Relaxed crystal structures

Mg3Si9B36C (R3m), relaxed in r2SCAN:
{"group": "R3m", "cell": {"a": 10.084, "c": 16.382}, "sites": [["Mg", "9b", 0.1653, 0.8347, 0], ["Si", "3a", 0, 0, 0.1011], ["Si", "3a", 0, 0, 0.2445], ["Si", "3a", 0, 0, 0.6257], ["Si", "9b", 0.132, 0.868, 0.2769], ["Si", "9b", 0.2027, 0.7973, 0.7303], ["B", "9b", 0.0969, 0.9031, 0.5676], ["B", "9b", 0.1482, 0.8518, 0.4004], ["B", "9b", 0.1901, 0.8099, 0.6062], ["B", "9b", 0.2474, 0.7526, 0.4404], ["B", "18c", 0.0034, 0.1765, 0.8694], ["B", "18c", 0.0084, 0.3035, 0.5539], ["B", "18c", 0.0438, 0.3714, 0.4519], ["B", "18c", 0.1557, 0.4876, 0.1384], ["C", "3a", 0, 0, 0.7371]]}

Rb2Ba(CO3)2 (R-3m), relaxed in r2SCAN:
{"group": "R-3m", "cell": {"a": 5.668, "c": 20.441}, "sites": [["Rb", "6c", 0, 0, 0.2016], ["Ba", "3a", 0, 0, 0], ["C", "6c", 0, 0, 0.4194], ["O", "18h", 0.1315, 0.8685, 0.5807]]}

Si2C2H3Cl5 (P-1), relaxed in r2SCAN:
{"group": "P-1", "cell": {"a": 6.335, "b": 8.63, "c": 9.166, "alpha": 90.01, "beta": 80.17, "gamma": 79.41}, "sites": [["Si", "2i", 0.001, 0.4558, 0.1795], ["Si", "2i", 0.1769, 0.1714, 0.7441], ["C", "2i", 0.0125, 0.3076, 0.0287], ["C", "2i", 0.1325, 0.3451, 0.8735], ["H", "2i", 0.0902, 0.1937, 0.0655], ["H", "2i", 0.1553, 0.7037, 0.9767], ["H", "2i", 0.2991, 0.3602, 0.8818], ["Cl", "2i", 0.1106, 0.8902, 0.2808], ["Cl", "2i", 0.1604, 0.6185, 0.6297], ["Cl", "2i", 0.317, 0.4614, 0.203], ["Cl", "2i", 0.347, 0.2072, 0.5428], ["Cl", "2i", 0.3535, 0.9843, 0.8345]]}

H6SiC3ONF5 (Pnma), relaxed in r2SCAN:
{"group": "Pnma", "cell": {"a": 8.905, "b": 10.161, "c": 8.74}, "sites": [["N", "4c", 0.1747, 0.25, 0.2224], ["H", "8d", 0.0798, 0.1296, 0.0527], ["H", "8d", 0.1711, 0.0447, 0.2055], ["H", "8d", 0.2203, 0.6288, 0.5662], ["Si", "4c", 0.1836, 0.25, 0.4399], ["C", "4c", 0.0815, 0.25, 0.6347], ["C", "8d", 0.1752, 0.1299, 0.1308], ["O", "4c", 0.0372, 0.25, 0.323], ["F", "4c", 0.1751, 0.25, 0.757], ["F", "8d", 0.0091, 0.643, 0.348], ["F", "8d", 0.217, 0.6212, 0.9605]]}

CaC5H2O4N2·H2O (P21/c), relaxed in r2SCAN:
{"group": "P2_1/c", "cell": {"a": 6.431, "b": 9.776, "c": 11.261, "beta": 110.14}, "sites": [["Ca", "4e", 0.0896, 0.0552, 0.1728], ["C", "4e", 0.0981, 0.2302, 0.9081], ["C", "4e", 0.1962, 0.14, 0.4714], ["C", "4e", 0.2379, 0.5786, 0.9708], ["C", "4e", 0.3233, 0.1019, 0.5942], ["C", "4e", 0.448, 0.1746, 0.7121], ["O", "4e", 0.0377, 0.2272, 0.7897], ["O", "4e", 0.0708, 0.1308, 0.9738], ["O", "4e", 0.3052, 0.6031, 0.4232], ["O", "4e", 0.4191, 0.1967, 0.2144], ["O", "4e", 0.42, 0.6059, 0.6996], ["N", "4e", 0.1485, 0.0258, 0.3963], ["N", "4e", 0.3448, 0.5373, 0.0892], ["H", "4e", 0.2286, 0.684, 0.9413], ["H", "4e", 0.3748, 0.6022, 0.5148], ["H", "4e", 0.4195, 0.6211, 0.387], ["H", "4e", 0.4286, 0.6008, 0.1646]]}
